Relaxed structures: Fm-3m Pt(111) on P-6m2 InSe(0001)

9 cells of Pt(111) on 4 of InSe(0001), with [01-1] along [11-20]; the film is strained by −3.5% and −3.5% in the plane and +4.9% along its normal. The learned potential PET-MAD placed the film on the substrate, for up to three pairs of terminations. DFT then relaxed up to 6 Å on each side of the interface, with the rest of the substrate held and the rest of the film rigid, and the same atoms of each slab alone.

The interface (In32Pt54Se32), relaxed in r2SCAN+rVV10:
118
Lattice="8.0519 0 0 -4.026 6.9732 0 0 0 60.48" pbc="T T F"
Se 0.005 0.007 7.648
Se 4.031 0.007 7.648
Se -2.008 3.493 7.648
Se 2.018 3.493 7.648
In 0.005 2.331 8.919
In 4.031 2.331 8.919
In -2.008 5.817 8.919
In 2.018 5.817 8.919
In 0 2.324 11.709
In 4.026 2.324 11.709
In -2.013 5.811 11.709
In 2.013 5.811 11.709
Se 0 0 12.976
Se 4.026 0 12.976
Se -2.013 3.487 12.976
Se 2.013 3.487 12.976
Se 2.013 1.162 16.098
Se 6.039 1.162 16.098
Se 0 4.649 16.098
Se 4.026 4.649 16.098
In 0 0 17.366
In 4.026 0 17.366
In -2.013 3.487 17.366
In 2.013 3.487 17.366
In 0 0 20.154
In 4.026 0 20.154
In -2.013 3.487 20.154
In 2.013 3.487 20.154
Se 2.013 1.162 21.422
Se 6.039 1.162 21.422
Se 0 4.649 21.422
Se 4.026 4.649 21.422
Se 0 0 24.543
Se 4.026 0 24.543
Se -2.013 3.487 24.543
Se 2.013 3.487 24.543
In 0 2.324 25.811
In 4.026 2.324 25.811
In -2.013 5.811 25.811
In 2.013 5.811 25.811
In 0 2.324 28.599
In 4.026 2.324 28.599
In -2.013 5.811 28.599
In 2.013 5.811 28.599
Se 0 0 29.867
Se 4.026 0 29.867
Se -2.013 3.487 29.867
Se 2.013 3.487 29.867
Se 2.013 1.162 32.989
Se 6.039 1.162 32.989
Se 0 4.649 32.989
Se 4.026 4.649 32.989
In 0 0.001 34.209
In 4.025 0 34.268
In -2.013 3.49 34.26
In 2.011 3.489 34.272
In -4.019 6.965 36.965
In -1.96 3.525 37.068
In 1.939 3.53 37.091
In -0.004 6.908 37.089
Se 1.967 1.142 38.326
Se 6.085 1.146 38.309
Se 4.028 4.689 38.328
Se -0.023 4.647 38.555
Pt 1.396 0.84 40.791
Pt 6.716 0.827 40.753
Pt 0.03 3.149 40.836
Pt -1.312 5.476 40.844
Pt 4.044 5.464 40.765
Pt 4.06 0.832 40.921
Pt 2.722 3.153 40.92
Pt 5.398 3.151 40.924
Pt 1.362 5.471 40.858
Pt 3.349 6.627 43.143
Pt 0.665 1.979 43.227
Pt -2.021 6.629 43.235
Pt 3.35 1.98 43.341
Pt 6.039 1.971 43.293
Pt -0.683 4.303 43.301
Pt 1.999 4.307 43.298
Pt 4.684 4.309 43.295
Pt 0.664 6.624 43.305
Pt 1.291 0.809 45.642
Pt 6.661 0.798 45.634
Pt 3.97 5.465 45.635
Pt 3.975 0.811 45.7
Pt -0.052 3.123 45.662
Pt 2.632 3.14 45.695
Pt 5.32 3.134 45.69
Pt -1.399 5.461 45.668
Pt 1.283 5.455 45.673
Pt 0.441 1.939 48.076
Pt 3.125 1.939 48.076
Pt 5.809 1.939 48.076
Pt -0.901 4.263 48.076
Pt 1.783 4.263 48.076
Pt 4.467 4.263 48.076
Pt -2.243 6.588 48.076
Pt 0.441 6.588 48.076
Pt 3.125 6.588 48.076
Pt 0.444 0.387 50.444
Pt 3.128 0.387 50.444
Pt 5.812 0.387 50.444
Pt -0.898 2.711 50.444
Pt 1.786 2.711 50.444
Pt 4.47 2.711 50.444
Pt -2.24 5.036 50.444
Pt 0.444 5.036 50.444
Pt 3.128 5.036 50.444
Pt 1.783 1.161 52.859
Pt 4.467 1.161 52.859
Pt 7.151 1.161 52.859
Pt 0.441 3.485 52.859
Pt 3.125 3.485 52.859
Pt 5.809 3.485 52.859
Pt -0.901 5.809 52.859
Pt 1.783 5.809 52.859
Pt 4.467 5.809 52.859

The strained slab of Fm-3m Pt(111) alone (Pt54), relaxed in r2SCAN+rVV10:
54
Lattice="8.0519 0 0 -4.026 6.9732 0 0 0 25.6" pbc="T T F"
Pt 1.91 1.225 6.815
Pt 4.594 1.225 6.815
Pt 7.278 1.225 6.815
Pt 0.568 3.549 6.815
Pt 3.252 3.549 6.815
Pt 5.936 3.549 6.815
Pt -0.774 5.874 6.815
Pt 1.91 5.874 6.815
Pt 4.594 5.874 6.815
Pt 0.509 1.605 9.226
Pt 3.193 1.605 9.226
Pt 5.877 1.605 9.226
Pt -0.833 3.929 9.226
Pt 1.851 3.929 9.226
Pt 4.535 3.929 9.226
Pt -2.175 6.253 9.226
Pt 0.509 6.253 9.226
Pt 3.193 6.253 9.226
Pt -0.855 1.711 11.613
Pt 1.829 1.711 11.613
Pt 4.513 1.711 11.613
Pt -2.197 4.036 11.613
Pt 0.487 4.036 11.613
Pt 3.171 4.036 11.613
Pt -3.539 6.36 11.613
Pt -0.855 6.36 11.613
Pt 1.829 6.36 11.613
Pt 0.46 1.881 14.015
Pt 3.144 1.881 14.015
Pt 5.828 1.881 14.015
Pt -0.882 4.205 14.015
Pt 1.802 4.205 14.015
Pt 4.486 4.205 14.015
Pt -2.224 6.529 14.015
Pt 0.46 6.529 14.015
Pt 3.144 6.529 14.015
Pt 0.463 0.329 16.384
Pt 3.147 0.329 16.384
Pt 5.831 0.329 16.384
Pt -0.879 2.653 16.384
Pt 1.805 2.653 16.384
Pt 4.489 2.653 16.384
Pt -2.221 4.977 16.384
Pt 0.463 4.977 16.384
Pt 3.147 4.977 16.384
Pt 1.802 1.102 18.799
Pt 4.486 1.102 18.799
Pt 7.17 1.102 18.799
Pt 0.46 3.427 18.799
Pt 3.144 3.427 18.799
Pt 5.828 3.427 18.799
Pt -0.882 5.751 18.799
Pt 1.802 5.751 18.799
Pt 4.486 5.751 18.799
